Relaxed structures: AgAl3As2Se2

The amount of I in AgAl3As2Se2 was varied, by putting it in place of one Se atom in cells of 32 and 16 atoms. In each cell the atoms and the lattice relaxed.

AgAl3As2Se2 (P-4m2), relaxed in r2SCAN+rVV10 (our DFT code):
{"group": "P-4m2", "cell": {"a": 3.978, "c": 11.904}, "sites": [["Ag", "1a", 0, 0, 0], ["Al", "1d", 0, 0, 0.5], ["Al", "2f", 0.5, 0.5, 0.2615], ["As", "2g", 0, 0.5, 0.3803], ["Se", "2g", 0, 0.5, 0.8545]]}

I substituting for Se in AgAl3As2Se2 (P-4m2), 12.5% I, relaxed in r2SCAN (our DFT code):
32
Lattice="0 7.9721 0 -8.1737 0 0 4.0869 3.9861 11.9384" pbc="T T T"
Ag 0 0.064 0.007
Ag 0 3.922 0.007
Ag -4.087 0.476 0.264
Ag -4.087 3.51 0.264
Se -6.182 3.983 1.759
Se -1.992 3.983 1.759
Se -6.182 7.976 1.759
Se -1.992 7.976 1.759
Al -6.151 1.993 3.16
Al -2.023 1.993 3.16
Al -6.138 5.979 3.156
Al -2.036 5.979 3.156
As -4.087 1.993 4.499
As -4.087 5.979 4.507
As 0 5.979 4.546
As 0 1.993 4.554
Al -4.087 3.981 5.933
Al -4.087 7.977 5.933
Al 0 3.983 5.978
Al 0 7.975 5.978
As -2.061 3.998 7.333
As 2.061 3.998 7.333
As -2.061 7.96 7.333
As 2.061 7.96 7.333
Al -2.25 9.965 8.696
Al 2.25 9.965 8.696
Al -2.079 5.979 8.778
Al 2.079 5.979 8.778
Se -4.087 5.979 10.146
Se 0 5.979 10.079
Se -4.087 9.965 10.218
I 0 9.965 10.275

I substituting for Se in AgAl3As2Se2 (P-4m2), 12.5% I, relaxed in PBEsol (our DFT code):
32
Lattice="0 7.9706 0 -8.1729 0 0 4.0865 3.9853 11.788" pbc="T T T"
Ag 0 0.046 0.003
Ag 0 3.939 0.003
Ag -4.086 0.448 0.268
Ag -4.086 3.537 0.268
Se -6.186 3.981 1.68
Se -1.987 3.981 1.68
Se -6.186 7.974 1.68
Se -1.987 7.974 1.68
Al -6.149 1.993 3.086
Al -2.024 1.993 3.086
Al -6.135 5.978 3.082
Al -2.038 5.978 3.082
As -4.086 1.993 4.426
As -4.086 5.978 4.434
As 0 1.993 4.479
As 0 5.978 4.465
Al -4.086 3.98 5.86
Al 0 3.984 5.899
Al -4.086 7.976 5.86
Al 0 7.972 5.899
As -2.058 4.002 7.258
As 2.058 4.002 7.258
As -2.058 7.954 7.258
As 2.058 7.954 7.258
Al -2.241 9.963 8.618
Al 2.241 9.963 8.618
Al -2.081 5.978 8.707
Al 2.081 5.978 8.707
Se 0 5.978 10.004
Se -4.086 5.978 10.081
Se -4.086 9.963 10.144
I 0 9.963 10.2

I substituting for Se in AgAl3As2Se2 (P-4m2), 12.5% I, relaxed in r2SCAN+rVV10 (our DFT code):
32
Lattice="0 7.9425 0 -8.1414 0 0 4.0707 3.9713 11.8848" pbc="T T T"
Ag 0 0.064 0.006
Ag 0 3.907 0.006
Ag -4.071 0.473 0.257
Ag -4.071 3.499 0.257
Se -6.157 3.969 1.737
Se -1.984 3.969 1.737
Se -6.157 7.944 1.737
Se -1.984 7.944 1.737
Al -6.127 1.986 3.137
Al -2.014 1.986 3.137
Al -6.113 5.957 3.136
Al -2.028 5.957 3.136
As -4.071 1.986 4.472
As 0 1.986 4.527
As -4.071 5.957 4.486
As 0 5.957 4.522
Al -4.071 3.964 5.906
Al 0 3.967 5.949
Al -4.071 7.95 5.906
Al 0 7.947 5.949
As -2.051 3.981 7.306
As 2.051 3.981 7.306
As -2.051 7.933 7.306
As 2.051 7.933 7.306
Al -2.072 5.957 8.742
Al 2.072 5.957 8.742
Al -2.236 9.928 8.673
Al 2.236 9.928 8.673
Se 0 5.957 10.034
Se -4.071 5.957 10.11
Se -4.071 9.928 10.191
I 0 9.928 10.261

I substituting for Se in AgAl3As2Se2 (P-4m2), 12.5% I, relaxed in HSE06 (our DFT code):
32
Lattice="0 7.9959 0 -8.1481 0 0 4.074 3.998 12.0143" pbc="T T T"
Ag 0 0.059 0.003
Ag 0 3.939 0.003
Ag -4.074 0.411 0.262
Ag -4.074 3.587 0.262
Se -6.167 3.993 1.788
Se -1.981 3.993 1.788
Se -6.167 8.001 1.788
Se -1.981 8.001 1.788
Al -6.128 1.999 3.186
Al -2.02 1.999 3.186
Al -6.12 5.997 3.175
Al -2.028 5.997 3.175
As -4.074 1.999 4.543
As -4.074 5.997 4.541
As 0 1.999 4.595
As 0 5.997 4.575
Al -4.074 3.994 5.972
Al 0 4.005 6.011
Al -4.074 8 5.972
Al 0 7.989 6.011
As -2.053 4.028 7.384
As 2.053 4.028 7.384
As -2.053 7.966 7.384
As 2.053 7.966 7.384
Al -2.272 9.995 8.696
Al 2.272 9.995 8.696
Al -2.058 5.997 8.854
Al 2.058 5.997 8.854
Se -4.074 5.997 10.211
Se 0 5.997 10.186
Se -4.074 9.995 10.264
I 0 9.995 10.279

I substituting for Se in AgAl3As2Se2 (P-4m2), 12.5% I, relaxed in LDA (CP2K):
32
Lattice="0 7.9093 0 -8.118 0 0 4.059 3.9546 11.6886" pbc="T T T"
Ag 0 0.035 0.001
Ag 0 3.919 0.001
Ag -4.059 0.456 0.266
Ag -4.059 3.498 0.266
Se -6.146 3.952 1.659
Se -1.972 3.952 1.659
Se -6.146 7.912 1.659
Se -1.972 7.912 1.659
Al -6.109 1.977 3.056
Al -2.009 1.977 3.056
Al -6.093 5.932 3.052
Al -2.025 5.932 3.052
As -4.059 1.977 4.384
As 0 1.977 4.439
As -4.059 5.932 4.396
As 0 5.932 4.427
Al -4.059 3.948 5.81
Al -4.059 7.916 5.81
Al 0 3.953 5.85
Al 0 7.911 5.85
As -2.046 3.97 7.198
As 2.046 3.97 7.198
As -2.046 7.894 7.198
As 2.046 7.894 7.198
Al -2.073 5.932 8.637
Al 2.073 5.932 8.637
Al -2.218 9.887 8.554
Al 2.218 9.887 8.554
Se 0 5.932 9.906
Se -4.059 5.932 10.004
Se -4.059 9.887 10.058
I 0 9.887 10.144

I substituting for Se in AgAl3As2Se2 (P-4m2), 25% I, relaxed in r2SCAN (our DFT code):
16
Lattice="-4.0639 4.015 0 -4.0639 -4.015 0 4.0639 0 12.1338" pbc="T T T"
Ag -4.064 -0.013 0.182
Ag 0 0.013 0.182
Se -6.096 0 1.851
Se -2.032 0 1.851
Al -2.028 -2.008 3.238
Al -2.036 2.008 3.238
As -4.064 -2.008 4.608
As -4.064 2.008 4.628
Al -4.064 -0.01 6.06
Al 0 0.01 6.06
As -2.032 0 7.443
As 2.032 0 7.443
Al -1.475 -2.008 8.659
Al -2.589 2.008 8.659
I 0 2.008 10.281
Se 0 -2.008 10.554

I substituting for Se in AgAl3As2Se2 (P-4m2), 25% I, relaxed in PBEsol (our DFT code):
16
Lattice="-4.0883 4.014 0 -4.0883 -4.014 0 4.0883 0 11.9044" pbc="T T T"
Ag -4.088 -0.041 0.184
Ag 0 0.041 0.184
Se -6.133 0 1.741
Se -2.044 0 1.741
Al -2.047 -2.007 3.137
Al -2.041 2.007 3.137
As -4.088 -2.007 4.51
As -4.088 2.007 4.505
Al -4.088 0.004 5.943
Al 0 -0.004 5.943
As -2.044 0 7.316
As 2.044 0 7.316
Al -1.616 -2.007 8.592
Al -2.472 2.007 8.592
I 0 2.007 10.119
Se 0 -2.007 10.373

I substituting for Se in AgAl3As2Se2 (P-4m2), 25% I, relaxed in r2SCAN+rVV10 (our DFT code):
16
Lattice="-4.0476 4.0014 0 -4.0476 -4.0014 0 4.0476 0 12.0712" pbc="T T T"
Ag -4.048 0.011 0.174
Ag 0 -0.011 0.174
Se -6.071 0 1.827
Se -2.024 0 1.827
Al -2.02 -2.001 3.212
Al -2.027 2.001 3.212
As -4.048 -2.001 4.579
As -4.048 2.001 4.602
Al -4.048 -0.012 6.03
Al 0 0.012 6.03
As -2.024 0 7.413
As 2.024 0 7.413
Al -1.469 -2.001 8.63
Al -2.578 2.001 8.63
I 0 2.001 10.218
Se 0 -2.001 10.527

I substituting for Se in AgAl3As2Se2 (P-4m2), 25% I, relaxed in LDA (CP2K):
16
Lattice="-4.0334 3.9879 0 -4.0334 -3.9879 0 4.0334 0 11.8611" pbc="T T T"
Ag -4.033 -0.02 0.18
Ag 0 0.02 0.18
Se -6.05 0 1.745
Se -2.017 0 1.745
Al -2.012 -1.994 3.127
Al -2.021 1.994 3.127
As -4.033 -1.994 4.483
As -4.033 1.994 4.508
Al -4.033 -0.012 5.922
Al 0 0.012 5.922
As -2.017 0 7.295
As 2.017 0 7.295
Al -1.501 -1.994 8.524
Al -2.532 1.994 8.524
I 0 1.994 10.069
Se 0 -1.994 10.382
